Relaxed point defects in Mg3Sn3Ga10P16 (P-43n)

Each is one defect in a periodic cell, named by the atoms that it adds and removes. Nearby atoms may have rearranged, and its site needn't be the most stable one. Unless it was free, the lattice is the bulk crystal's, which may come from another functional.

One interstitial P atom (Ga20Mg6P33Sn6, charge -1), loosely relaxed in r2SCAN:
65
Lattice="11.1973 0 0 0 11.1973 0 0 0 11.1973" pbc="T T T"
Sn 2.79 5.559 0.014
Mg 5.553 8.406 0.015
P 0.933 1.09 1.122
P 7.116 1.337 1.309
P 9.779 4.025 1.317
P 9.665 9.628 1.308
P 1.368 7.085 1.386
P 4.04 9.853 1.408
P 4.38 4.306 1.508
P 6.953 6.996 1.516
P 1.151 2.614 2.575
Ga 8.38 2.735 2.744
Mg 0.192 5.305 2.739
Ga 10.929 11.004 2.673
Sn 5.631 0.007 2.812
Ga 8.395 8.275 2.797
Ga 2.761 8.4 2.797
Ga 5.652 5.666 2.913
Ga 3.202 3.209 3.162
P 1.321 9.827 4.022
P 9.655 1.25 4.053
P 9.77 6.855 4.12
P 7.023 4.194 4.178
P 4.224 7.06 4.231
P 7.022 9.628 4.189
P 4.335 1.548 4.313
P 1.773 4.538 4.514
Sn 0.176 2.699 5.267
Mg 2.807 11.18 5.532
Ga 5.662 2.916 5.642
Ga 8.403 5.55 5.566
Ga 5.655 8.336 5.596
Sn 0.001 8.351 5.555
Mg 8.335 11.134 5.651
Ga 3.016 5.817 5.86
P 9.772 4.102 6.825
P 6.956 1.517 6.985
P 7.054 6.971 6.959
P 4.232 9.671 6.962
P 1.401 1.365 7.05
P 4.258 4.22 7.067
P 1.525 7.085 7.094
P 9.816 9.764 7.102
Ga 8.404 2.817 8.26
Mg 0.003 5.506 8.316
Ga 5.659 5.612 8.335
Sn 5.562 0.018 8.409
Ga 2.77 2.789 8.373
Ga 8.422 8.357 8.394
Ga 2.831 8.451 8.442
Ga 0.005 11.18 8.398
P 9.68 1.34 9.629
P 7.011 4.197 9.611
P 4.217 6.961 9.672
P 4.018 1.391 9.838
P 1.358 4.021 9.818
P 9.818 7.035 9.775
P 1.384 9.787 9.788
P 7.08 9.759 9.768
Ga 11.003 2.658 11.005
Mg 5.621 2.792 11.143
Ga 8.431 11.133 11.121
Sn 8.349 5.57 11.193
Ga 11.187 8.398 11.153
Ga 2.681 11.175 11.193

One interstitial P atom (Ga20Mg6P33Sn6, charge -3), relaxed in r2SCAN:
65
Lattice="11.1973 0 0 0 11.1973 0 0 0 11.1973" pbc="T T T"
Mg 5.659 2.934 0.14
P 0.895 0.989 1.008
P 2.184 2.727 1.03
P 1.522 6.987 1.226
P 7.18 1.327 1.342
P 9.804 4.009 1.333
P 9.822 9.748 1.351
P 4.071 9.78 1.369
P 7.065 7.062 1.552
P 4.609 4.57 1.702
Mg 0.156 5.495 2.662
Ga 2.815 8.286 2.719
Ga 8.408 2.772 2.789
Ga 8.502 8.391 2.782
Ga 11.096 11.125 2.782
Sn 5.627 11.179 2.771
Ga 3.342 3.134 2.956
Ga 5.848 5.781 3.08
P 1.416 9.786 3.995
P 9.845 1.412 4.114
P 9.781 6.91 4.123
P 1.661 4.239 4.238
P 7.043 9.655 4.184
P 4.327 1.52 4.274
P 7.083 4.198 4.266
P 4.253 7.05 4.272
Sn 0.048 8.379 5.531
Mg 2.848 11.15 5.54
Mg 8.398 0.009 5.607
Sn 0.112 2.812 5.631
Ga 2.946 5.596 5.649
Ga 8.422 5.585 5.559
Ga 5.646 8.387 5.641
Ga 5.656 2.871 5.681
P 1.584 7.007 6.936
P 6.951 1.463 6.985
P 9.697 4.217 6.952
P 7.067 6.993 6.957
P 4.336 9.783 6.964
P 1.463 1.306 7.129
P 4.192 4.16 7.085
P 9.819 9.764 7.071
Mg 11.058 5.807 8.246
Ga 8.34 2.791 8.271
Ga 5.605 5.657 8.298
Ga 2.938 8.41 8.257
Ga 8.364 8.435 8.414
Ga -0.001 11.144 8.414
Sn 5.355 0.264 8.645
Ga 2.616 2.868 8.564
P 0.899 4.107 9.516
P 9.627 1.295 9.615
P 6.975 4.216 9.618
P 4.23 7.026 9.602
P 1.427 9.669 9.641
P 7.032 9.817 9.741
P 9.77 7.166 9.841
P 3.517 1.914 10.597
Ga 10.933 2.689 10.915
Sn 2.876 5.237 10.961
Ga 2.631 10.997 11.131
Ga 8.447 11.073 11.111
Sn 8.38 5.583 11.191
Ga 0.095 8.399 11.185
Mg 5.599 8.356 11.162

One interstitial P atom (Ga20Mg6P33Sn6, charge +2, atomic moments summing to 0.6 μB), loosely relaxed in r2SCAN:
65
Lattice="11.1973 0 0 0 11.1973 0 0 0 11.1973" pbc="T T T"
Sn 2.998 5.733 0.015
P 1.175 3.27 0.76
P 7.122 1.328 1.38
P 9.398 4.265 1.444
P 1.421 7.125 1.354
P 4.089 9.804 1.417
P 9.844 9.802 1.362
P 1.746 1.304 1.48
P 4.341 4.244 1.544
P 6.927 7.096 1.597
Mg 0.114 5.432 2.639
Ga 0.025 11.194 2.705
Ga 2.796 8.392 2.803
Ga 8.481 8.391 2.824
Sn 5.648 11.144 2.831
Ga 8.264 2.756 2.867
Ga 5.63 5.639 2.939
Ga 3.047 2.824 2.956
P 9.88 1.437 4.002
P 9.78 6.893 4.133
P 1.396 9.811 4.061
P 1.596 4.19 4.221
P 4.197 7.012 4.224
P 7.057 9.642 4.234
P 4.34 1.479 4.305
P 6.989 4.215 4.264
Mg 8.493 0.012 5.537
Sn 0.045 2.811 5.603
Ga 2.892 5.595 5.608
Ga 8.4 5.609 5.576
Ga 5.656 8.302 5.586
Sn 0.023 8.35 5.581
Mg 2.83 11.165 5.582
Ga 5.624 2.882 5.653
P 7.015 1.498 6.911
P 4.263 9.646 6.932
P 4.202 4.193 7.006
P 9.72 4.226 6.99
P 1.541 6.934 7.011
P 7.07 6.993 6.961
P 1.418 1.359 7.114
P 9.863 9.817 7.093
Ga 5.634 5.603 8.244
Ga 8.324 2.839 8.278
Ga 2.851 8.388 8.337
Sn 5.671 11.145 8.336
Ga 2.905 2.685 8.365
Ga 8.469 8.399 8.356
Ga 0.071 11.167 8.444
Mg 0.048 5.523 8.49
P 9.627 1.296 9.626
P 6.944 4.225 9.61
P 4.325 7.035 9.589
P 4.188 1.331 9.785
P 9.85 7.128 9.807
P 1.447 9.775 9.766
P 7.158 9.754 9.777
P 1.62 3.988 9.935
Ga 10.271 2.813 11.129
Sn 8.182 5.794 11.094
Ga 2.855 11.121 11.092
Mg 5.649 2.789 11.192
Ga 0.045 8.475 11.185
Mg 5.597 8.453 11.181
Ga 8.429 11.123 11.191

One interstitial P atom (Ga20Mg6P33Sn6, charge -2, atomic moments summing to 0.5 μB), relaxed in r2SCAN:
65
Lattice="11.1973 0 0 0 11.1973 0 0 0 11.1973" pbc="T T T"
Mg 5.702 2.87 0.084
P 0.883 0.995 0.987
P 2.223 2.677 1.054
P 9.805 4.023 1.327
P 1.455 7.056 1.313
P 7.195 1.325 1.356
P 4.073 9.782 1.363
P 9.811 9.753 1.351
P 7.055 7.071 1.519
P 4.597 4.495 1.632
Mg 0.117 5.494 2.709
Ga 8.412 2.788 2.789
Ga 2.812 8.342 2.758
Ga 8.482 8.387 2.776
Ga 11.084 11.142 2.774
Sn 5.633 11.174 2.77
Ga 3.339 3.088 2.983
Ga 5.802 5.793 3.007
P 1.41 9.826 4.014
P 9.842 1.419 4.108
P 9.759 6.922 4.141
P 1.669 4.23 4.229
P 7.054 4.218 4.232
P 7.038 9.647 4.183
P 4.347 1.502 4.292
P 4.244 7.046 4.256
Sn 0.042 8.391 5.532
Mg 8.4 0.002 5.593
Sn 0.117 2.807 5.617
Ga 2.945 5.593 5.64
Ga 8.394 5.594 5.568
Ga 5.646 8.373 5.636
Mg 2.859 11.152 5.578
Ga 5.673 2.875 5.669
P 9.698 4.209 6.932
P 1.577 6.999 6.917
P 6.96 1.461 6.965
P 7.052 6.99 6.973
P 4.331 9.744 6.986
P 1.463 1.327 7.142
P 4.2 4.152 7.067
P 9.819 9.772 7.069
Mg 11.078 5.772 8.24
Ga 8.349 2.781 8.25
Ga 5.607 5.619 8.305
Ga 2.925 8.369 8.267
Ga 8.371 8.438 8.411
Ga 0.003 11.145 8.41
Sn 5.367 0.262 8.618
Ga 2.65 2.858 8.553
P 9.647 1.315 9.605
P 1.029 4.165 9.594
P 7.002 4.202 9.606
P 4.207 6.96 9.631
P 1.428 9.662 9.634
P 7.047 9.836 9.732
P 9.784 7.157 9.822
P 3.537 1.878 10.583
Ga 10.943 2.708 10.915
Sn 2.799 5.364 11.118
Mg 5.598 8.372 11.13
Ga 2.62 10.987 11.133
Ga 8.453 11.096 11.112
Sn 8.383 5.592 11.178
Ga 0.067 8.423 11.174

One interstitial Ga atom (Ga21Mg6P32Sn6, charge +3), relaxed in r2SCAN:
65
Lattice="11.1973 0 0 0 11.1973 0 0 0 11.1973" pbc="T T T"
Ga 0.01 2.659 0.001
Mg 5.625 2.668 0.001
Sn 2.552 5.587 0.019
Ga 5.601 5.581 0.015
Sn 8.642 5.595 0.002
Ga 0.003 8.519 0.011
Mg 5.602 8.504 0.002
Ga 2.743 11.196 0.01
Ga 8.474 11.181 0.002
P 1.41 1.363 1.405
P 7.156 1.355 1.403
P 9.884 4.004 1.411
P 1.322 7.185 1.438
P 4.063 9.816 1.402
P 9.789 9.805 1.406
P 4.21 4.284 1.501
P 6.992 6.883 1.495
Ga 0.002 11.184 2.743
Sn 5.596 -0.001 2.803
Ga 8.417 2.77 2.802
Mg 0.006 5.582 2.831
Ga 2.792 8.422 2.815
Ga 2.747 2.698 2.874
Ga 8.445 8.474 2.875
Ga 5.605 5.589 3.016
P 9.832 1.382 4.072
P 1.376 9.809 4.085
P 4.229 1.518 4.232
P 1.556 4.225 4.226
P 7.019 4.158 4.218
P 4.192 7.021 4.214
P 9.66 6.959 4.224
P 6.965 9.667 4.221
Sn 0.004 2.792 5.612
Ga 5.605 2.861 5.604
Ga 2.911 5.59 5.606
Ga 8.306 5.591 5.603
Ga 5.603 8.318 5.604
Sn 0.003 8.393 5.613
Mg 2.806 11.174 5.606
Mg 8.431 11.181 5.59
P 6.97 1.497 6.974
P 4.201 4.158 6.994
P 9.644 4.224 6.996
P 1.563 6.959 6.985
P 7.022 7.024 6.985
P 4.242 9.653 6.998
P 1.386 1.366 7.123
P 9.825 9.811 7.136
Ga 5.613 5.593 8.191
Ga 8.449 2.684 8.335
Ga 2.799 2.759 8.398
Mg 0.021 5.575 8.366
Ga 8.422 8.411 8.401
Ga 2.755 8.472 8.355
Sn 5.605 11.186 8.417
Ga 0.011 11.185 8.464
P 7.014 4.293 9.694
P 4.211 6.864 9.71
P 4.066 1.372 9.815
P 9.802 1.364 9.806
P 1.334 3.996 9.782
P 9.896 7.166 9.779
P 1.414 9.813 9.819
P 7.151 9.806 9.809

One interstitial Sn atom (Ga20Mg6P32Sn7, charge +4), loosely relaxed in r2SCAN:
65
Lattice="11.1973 0 0 0 11.1973 0 0 0 11.1973" pbc="T T T"
Ga 2.74 0 0.012
Mg 5.614 2.584 0.02
Sn 2.476 5.592 0.026
Ga 0.006 8.533 0.015
Mg 5.592 8.562 -0.001
Ga 8.474 11.178 0.001
P 7.174 1.345 1.417
P 1.401 1.355 1.405
P 9.901 3.993 1.418
P 4.052 9.827 1.413
P 9.794 9.815 1.407
P 7.032 6.908 1.535
P 1.307 7.207 1.457
P 4.15 4.266 1.561
Ga 0 11.187 2.745
Ga 8.427 2.771 2.809
Mg 0.006 5.582 2.839
Ga 2.788 8.437 2.829
Sn 5.6 11.195 2.806
Ga 2.698 2.641 2.925
Ga 8.491 8.532 2.924
Ga 5.603 5.596 3.072
P 9.838 1.383 4.075
P 1.369 9.817 4.091
P 4.236 1.51 4.238
P 1.556 4.23 4.233
P 7.029 4.154 4.223
P 4.183 7.036 4.226
P 9.66 6.959 4.225
P 6.954 9.669 4.232
Sn 0.012 2.788 5.612
Ga 5.607 2.861 5.596
Ga 2.913 5.594 5.608
Ga 8.309 5.589 5.603
Ga 5.6 8.319 5.612
Sn 11.195 8.394 5.609
Mg 2.807 11.176 5.607
Mg 8.44 11.175 5.584
P 6.963 1.483 6.955
P 4.194 4.147 6.982
P 9.648 4.217 6.992
P 1.555 6.962 6.979
P 7.035 7.035 6.977
P 4.245 9.663 6.994
P 1.39 1.367 7.127
P 9.829 9.813 7.135
Ga 5.616 5.592 8.127
Ga 8.493 2.617 8.281
Ga 2.7 8.532 8.302
Ga 2.798 2.76 8.397
Mg 0.02 5.572 8.358
Ga 8.43 8.417 8.399
Sn 5.609 11.185 8.416
Ga 0.013 11.187 8.46
P 7.08 4.259 9.632
P 4.159 6.884 9.664
P 4.055 1.361 9.803
P 9.805 1.35 9.804
P 1.318 3.983 9.774
P 9.92 7.184 9.769
P 1.409 9.825 9.821
P 7.16 9.809 9.803
Ga 0.006 2.646 11.196
Sn 5.604 5.558 11.191
Sn 8.713 5.597 11.195

One interstitial Sn atom (Ga20Mg6P32Sn7, charge +2), loosely relaxed in r2SCAN:
65
Lattice="11.1973 0 0 0 11.1973 0 0 0 11.1973" pbc="T T T"
Mg 5.644 8.428 0.023
P 9.761 4.031 1.34
P 1.413 7.103 1.337
P 1.41 1.333 1.395
P 7.136 1.352 1.363
P 4.058 9.811 1.369
P 9.793 9.768 1.383
Sn 1.336 4.154 1.484
P 4.248 4.221 1.507
P 6.984 6.968 1.536
Ga 11.173 11.152 2.725
Ga 8.385 2.739 2.81
Ga 2.807 8.392 2.792
Ga 8.367 8.409 2.788
Sn 5.625 11.153 2.775
Ga 5.62 5.601 2.892
Ga 3.025 2.674 3.022
Mg 11.006 5.788 2.974
P 1.372 9.782 4.045
P 9.827 1.361 4.058
P 7.01 4.183 4.192
P 4.211 6.996 4.184
P 6.979 9.655 4.204
P 4.348 1.416 4.348
P 1.544 4.189 4.277
P 9.566 7.09 4.327
Sn 11.158 2.763 5.634
Ga 5.659 2.884 5.644
Ga 2.928 5.622 5.613
Ga 8.298 5.579 5.609
Ga 5.609 8.311 5.583
Sn 0.007 8.424 5.634
Mg 2.762 11.153 5.59
Mg 8.406 11.173 5.573
P 4.239 9.684 6.926
P 7.005 1.505 6.967
P 4.212 4.184 7.001
P 9.659 4.23 6.983
P 1.546 6.974 6.968
P 7.019 7.002 6.974
P 1.375 1.354 7.129
P 9.807 9.821 7.128
Ga 5.655 5.585 8.255
Ga 2.816 8.441 8.316
Ga 2.816 2.749 8.383
Ga 8.359 2.809 8.352
Mg 0.015 5.59 8.38
Ga 8.413 8.398 8.392
Sn 5.612 11.182 8.377
Ga 0.003 11.153 8.453
P 4.374 7.121 9.511
P 6.97 4.213 9.649
P 9.703 1.312 9.691
P 4.089 1.364 9.797
P 1.429 4.069 9.8
P 9.828 7.115 9.788
P 1.407 9.779 9.775
P 7.13 9.796 9.795
Ga 11.058 2.542 11.04
Sn 3.012 5.779 10.989
Ga 2.747 11.175 11.143
Mg 5.619 2.764 11.173
Sn 8.37 5.628 11.152
Ga 11.188 8.467 11.168
Ga 8.456 11.145 11.183

One interstitial Sn atom (Ga20Mg6P32Sn7, charge +3, atomic moments summing to 0.6 μB), relaxed in r2SCAN:
65
Lattice="11.1973 0 0 0 11.1973 0 0 0 11.1973" pbc="T T T"
Ga 2.731 -0.001 0.013
Ga 0.008 2.649 0.003
Mg 5.622 2.602 0.001
Sn 2.506 5.585 0.019
Sn 5.604 5.58 0.003
Sn 8.693 5.602 0.009
Ga 0.006 8.53 0.012
Mg 5.595 8.549 0.004
Ga 8.477 11.179 0.003
P 7.164 1.343 1.414
P 1.403 1.361 1.414
P 9.901 3.998 1.425
P 1.309 7.192 1.449
P 4.056 9.83 1.413
P 9.799 9.813 1.409
P 4.139 4.202 1.563
P 7.071 6.961 1.569
Ga 0.001 11.184 2.74
Ga 8.423 2.767 2.807
Mg 0.009 5.584 2.848
Ga 2.79 8.425 2.818
Sn 5.6 11.193 2.822
Ga 2.723 2.674 2.905
Ga 8.485 8.491 2.9
Ga 5.602 5.591 3.04
P 9.836 1.377 4.076
P 1.372 9.81 4.083
P 4.229 1.511 4.248
P 1.548 4.219 4.238
P 7.026 4.159 4.22
P 4.182 7.021 4.222
P 9.669 6.966 4.234
P 6.969 9.665 4.234
Sn 0.009 2.79 5.609
Ga 5.606 2.861 5.602
Ga 2.896 5.591 5.609
Ga 8.317 5.589 5.602
Ga 5.604 8.317 5.603
Sn 11.196 8.393 5.611
Mg 2.798 11.176 5.605
Mg 8.431 11.177 5.591
P 6.973 1.497 6.963
P 4.192 4.156 6.986
P 9.661 4.22 6.979
P 1.549 6.974 6.975
P 7.029 7.022 6.981
P 4.24 9.663 6.977
P 1.381 1.364 7.128
P 9.828 9.816 7.138
Ga 5.609 5.592 8.161
Ga 8.484 2.668 8.303
Ga 2.727 8.497 8.314
Ga 2.795 2.759 8.397
Mg 0.02 5.58 8.353
Ga 8.425 8.415 8.4
Sn 5.604 11.186 8.401
Ga 0.011 11.185 8.473
P 7.094 4.222 9.627
P 4.127 6.936 9.635
P 4.055 1.356 9.803
P 9.804 1.359 9.806
P 1.315 3.988 9.772
P 9.913 7.177 9.771
P 1.411 9.818 9.815
P 7.152 9.815 9.802

One interstitial Sn atom (Ga20Mg6P32Sn7, charge +1, atomic moments summing to 0.5 μB), relaxed in r2SCAN:
65
Lattice="11.1973 0 0 0 11.1973 0 0 0 11.1973" pbc="T T T"
Mg 5.667 8.468 0.109
P 1.535 7.071 1.212
Sn 1.49 4.259 1.291
P 1.386 1.342 1.421
P 7.14 1.352 1.367
P 9.776 4.05 1.355
P 9.792 9.748 1.382
P 4.047 9.831 1.409
P 4.243 4.171 1.572
P 6.97 6.945 1.576
Ga 11.163 11.136 2.73
Ga 8.393 2.749 2.807
Ga 2.803 8.349 2.78
Ga 8.381 8.387 2.805
Sn 5.615 11.184 2.802
Ga 5.602 5.565 2.932
Mg 11.108 5.767 2.894
Ga 2.945 2.667 3.039
P 1.359 9.74 4.038
P 9.821 1.357 4.07
P 7.009 4.165 4.22
P 4.198 6.978 4.21
P 6.987 9.658 4.199
P 1.531 4.209 4.276
P 9.623 7.03 4.28
P 4.315 1.437 4.365
Sn 11.159 2.784 5.634
Ga 2.897 5.602 5.641
Ga 8.325 5.567 5.592
Ga 5.608 8.319 5.574
Sn 11.19 8.398 5.642
Mg 2.731 11.152 5.555
Mg 8.396 11.179 5.589
Ga 5.629 2.891 5.674
P 7.05 7.008 6.932
P 4.23 9.719 6.883
P 6.985 1.505 6.988
P 4.197 4.203 7.05
P 9.649 4.223 7.003
P 1.532 6.968 7.009
P 1.367 1.346 7.115
P 9.802 9.815 7.135
Ga 5.665 5.649 8.244
Ga 2.816 8.484 8.292
Ga 2.784 2.734 8.408
Ga 8.333 2.815 8.378
Mg 11.189 5.579 8.419
Ga 8.401 8.395 8.396
Sn 5.588 11.175 8.392
Ga 11.188 11.169 8.457
P 4.535 7.361 9.419
P 9.669 1.298 9.705
P 6.935 4.235 9.658
P 4.067 1.355 9.822
P 1.313 3.972 9.809
P 9.801 7.112 9.809
P 1.397 9.793 9.778
P 7.115 9.786 9.805
Sn 3.243 5.74 10.734
Ga 10.994 2.526 11.078
Mg 5.602 2.766 11.19
Sn 8.355 5.609 11.18
Ga 0.008 8.442 11.172
Ga 8.448 11.129 11.182
Ga 2.717 11.179 11.183

P in place of one Mg atom (Ga20Mg5P33Sn6, charge +1), relaxed in r2SCAN:
64
Lattice="11.1973 0 0 0 11.1973 0 0 0 11.1973" pbc="T T T"
Ga 2.707 0.01 0.017
Mg 5.631 2.817 0.006
Sn 8.384 5.611 0.001
Mg 5.587 8.41 0.013
Ga 11.188 8.467 0.014
P 9.815 4.061 1.347
P 1.392 1.413 1.411
P 7.139 1.372 1.379
P 1.382 7.134 1.385
P 4.057 9.842 1.399
P 9.795 9.78 1.415
P 4.233 4.214 1.539
P 6.955 6.984 1.537
Ga 11.16 0.027 2.704
Sn 5.577 0.026 2.822
Ga 8.402 2.805 2.771
Ga 2.767 2.861 2.793
Mg 11.177 5.602 2.767
Ga 2.783 8.433 2.805
Ga 8.358 8.393 2.814
Ga 5.591 5.608 2.896
P 9.794 1.382 4.053
P 1.311 9.857 4.116
P 6.996 4.193 4.193
P 1.521 4.26 4.212
P 4.177 7.016 4.204
P 9.647 6.968 4.199
P 6.954 9.686 4.231
P 4.163 1.616 4.265
Sn 0.031 2.772 5.533
P 2.901 11.124 5.492
Mg 8.387 0.006 5.597
Ga 5.605 2.929 5.638
Ga 2.872 5.618 5.608
Ga 8.326 5.583 5.59
Ga 5.576 8.335 5.595
Sn 11.142 8.378 5.614
P 1.559 1.21 6.941
P 6.964 1.53 6.979
P 4.197 4.225 7.011
P 9.703 4.18 6.973
P 1.52 6.995 6.978
P 7 7.017 7.003
P 4.189 9.723 7.042
P 9.789 9.816 7.128
Ga 5.609 5.618 8.326
Ga 2.872 2.744 8.375
Ga 8.401 2.801 8.377
Mg 0.009 5.582 8.392
Ga 2.781 8.385 8.414
Ga 8.405 8.401 8.428
Ga 0.05 11.113 8.431
Sn 5.622 0.027 8.461
P 6.992 4.223 9.65
P 9.854 1.394 9.733
P 4.226 7 9.657
P 1.396 4.022 9.765
P 9.828 7.116 9.818
P 1.409 9.782 9.818
P 7.143 9.81 9.843
P 4.078 1.388 9.861
Ga 0.008 2.717 11.171
Sn 2.819 5.584 11.177
Ga 8.522 11.184 11.179

P in place of one Ga atom (Ga19Mg6P33Sn6, charge +1, atomic moments summing to 0.5 μB), loosely relaxed in r2SCAN:
64
Lattice="11.1973 0 0 0 11.1973 0 0 0 11.1973" pbc="T T T"
Ga 8.47 -0.001 0
Sn 2.786 5.609 0.006
Mg 5.586 8.4 0.018
Ga 11.195 8.479 0.041
P 1.468 1.314 1.298
P 7.118 1.367 1.377
P 9.834 4.04 1.367
P 1.376 7.132 1.4
P 4.002 9.83 1.409
P 9.777 9.785 1.398
P 4.237 4.231 1.51
P 6.984 6.979 1.536
Ga 0.019 11.13 2.694
Sn 5.597 0.005 2.825
Ga 2.878 2.807 2.796
Ga 8.408 2.781 2.779
Mg -0.001 5.581 2.794
Ga 2.78 8.372 2.838
Ga 8.393 8.373 2.82
Ga 5.615 5.595 2.882
P 9.865 1.372 4.017
P 1.382 9.805 4.08
P 4.22 1.531 4.238
P 1.546 4.203 4.191
P 7.011 4.188 4.196
P 4.213 6.988 4.201
P 9.679 6.968 4.226
P 6.991 9.661 4.222
Mg 8.428 0.006 5.586
Sn 0.002 2.807 5.58
Ga 5.602 2.89 5.605
Ga 2.9 5.597 5.591
Ga 8.316 5.598 5.599
Ga 5.611 8.313 5.598
Sn 11.184 8.405 5.615
Mg 2.801 11.19 5.596
P 6.959 1.518 6.987
P 4.209 4.216 6.998
P 9.659 4.212 6.969
P 1.539 6.993 6.981
P 7.01 7.007 7.001
P 4.228 9.669 6.973
P 1.386 1.392 7.113
P 9.825 9.833 7.157
Ga 5.609 5.609 8.317
Ga 8.375 2.813 8.377
Ga 2.753 2.858 8.364
Mg 11.189 5.607 8.369
Ga 2.855 8.385 8.388
Ga 8.403 8.417 8.414
Sn 5.577 11.189 8.421
Ga 11.19 0.057 8.474
P 6.972 4.214 9.662
P 4.226 6.974 9.68
P 3.963 1.414 9.822
P 9.773 1.407 9.787
P 1.365 4.096 9.807
P 9.839 7.146 9.808
P 7.117 9.816 9.835
P 1.413 9.861 9.843
Ga 0.003 2.712 11.138
Mg 5.596 2.789 11.194
Sn 8.41 5.599 11.188
P 2.76 11.19 11.155

Mg in place of one P atom (Ga20Mg7P31Sn6, charge +1), loosely relaxed in r2SCAN:
64
Lattice="11.1973 0 0 0 11.1973 0 0 0 11.1973" pbc="T T T"
Mg 5.333 3.06 0.144
P 7.046 1.455 1.33
P 1.594 6.932 1.259
P 4.102 9.831 1.348
P 1.41 1.41 1.401
P 9.817 4.047 1.362
P 9.805 9.773 1.389
P 6.953 6.967 1.516
Mg 3.125 5.336 2.562
Mg 0.006 5.583 2.746
Ga 2.802 8.416 2.708
Ga 0.004 11.182 2.71
Ga 8.423 2.743 2.754
Ga 8.4 8.378 2.807
Sn 5.621 11.196 2.786
Ga 2.826 2.683 2.889
Ga 5.818 5.653 3.055
P 1.382 9.771 4.013
P 9.821 1.357 4.059
P 7.065 4.126 4.243
P 9.687 6.949 4.185
P 4.227 7.016 4.236
P 7.002 9.666 4.199
P 4.264 1.487 4.26
P 1.515 4.158 4.26
Mg 2.777 11.159 5.542
Mg 8.395 -0.001 5.609
Ga 5.605 2.86 5.645
Ga 8.351 5.608 5.606
Sn 11.172 8.41 5.57
Sn 11.104 2.782 5.673
Ga 2.875 5.575 5.668
Ga 5.648 8.399 5.663
P 1.521 7.016 6.942
P 6.983 1.519 7.013
P 4.201 4.17 7.016
P 9.612 4.234 7.048
P 7.042 7.014 6.979
P 4.232 9.749 6.981
P 1.363 1.318 7.083
P 9.811 9.817 7.131
Ga 5.622 5.632 8.272
Ga 2.804 8.437 8.327
Ga 2.726 2.744 8.382
Mg 11.196 5.644 8.362
Ga 8.41 8.423 8.42
Sn 5.584 0.055 8.471
Ga 8.331 2.816 8.453
Ga 11.181 11.188 8.489
P 4.234 7.048 9.519
P 1.31 4.06 9.717
P 6.898 4.237 9.718
P 9.789 1.405 9.802
P 9.814 7.118 9.823
P 1.406 9.785 9.792
P 7.124 9.821 9.833
P 4.027 1.447 9.876
Sn 3.17 5.276 10.9
Mg 5.572 8.367 11.147
Ga 2.713 0 11.194
Ga 8.457 0.021 11.191
Ga 0.015 2.729 11.169
Sn 8.397 5.582 11.192
Ga 0.042 8.421 11.19

Mg in place of one P atom (Ga20Mg7P31Sn6, charge +3), relaxed in r2SCAN:
64
Lattice="11.1973 0 0 0 11.1973 0 0 0 11.1973" pbc="T T T"
P 7.109 1.391 1.35
P 1.466 7.038 1.317
P 4.09 9.818 1.332
P 1.349 1.342 1.352
P 9.823 4.042 1.351
P 9.79 9.788 1.378
P 7.022 7.033 1.48
Ga 8.43 2.756 2.739
Mg 3.045 5.4 2.66
Ga 2.77 8.472 2.716
Ga 11.167 11.149 2.718
Mg 11.128 5.605 2.756
Ga 8.427 8.418 2.811
Sn 5.621 11.165 2.754
Ga 2.546 2.455 3.005
Ga 5.97 5.849 3.113
P 9.808 1.356 4.042
P 1.383 9.808 4.043
P 4.283 1.548 4.176
P 7.055 4.147 4.208
P 1.504 4.191 4.247
P 4.214 7.019 4.21
P 9.682 6.988 4.208
P 6.989 9.667 4.202
Ga 5.598 2.905 5.635
Ga 8.36 5.625 5.608
Sn 11.188 8.422 5.59
Mg 2.823 11.177 5.551
Mg 8.393 11.19 5.6
Sn 11.092 2.731 5.665
Ga 2.899 5.583 5.696
Ga 5.683 8.397 5.682
P 6.974 1.533 6.965
P 4.202 4.172 7.029
P 9.65 4.24 7.021
P 1.532 7.004 6.951
P 7.033 6.993 7.001
P 4.228 9.697 6.997
P 1.389 1.334 7.085
P 9.814 9.824 7.124
Ga 5.618 5.606 8.297
Sn 5.61 0.037 8.428
Ga 2.756 2.749 8.385
Ga 8.351 2.801 8.407
Mg 0.03 5.632 8.385
Ga 2.8 8.393 8.374
Ga 8.422 8.418 8.406
Ga 11.193 11.182 8.47
P 4.235 6.973 9.611
P 6.945 4.236 9.687
P 4.031 1.402 9.836
P 9.795 1.404 9.766
P 1.369 4.047 9.771
P 9.824 7.118 9.805
P 1.403 9.774 9.784
P 7.136 9.821 9.804
Ga 11.181 2.722 11.149
Sn 2.955 5.443 11.093
Mg 5.592 8.395 11.137
Ga 8.48 0.006 11.157
Mg 5.563 2.816 11.189
Sn 8.425 5.582 11.176
Ga 11.188 8.465 11.178
Ga 2.722 11.168 11.166
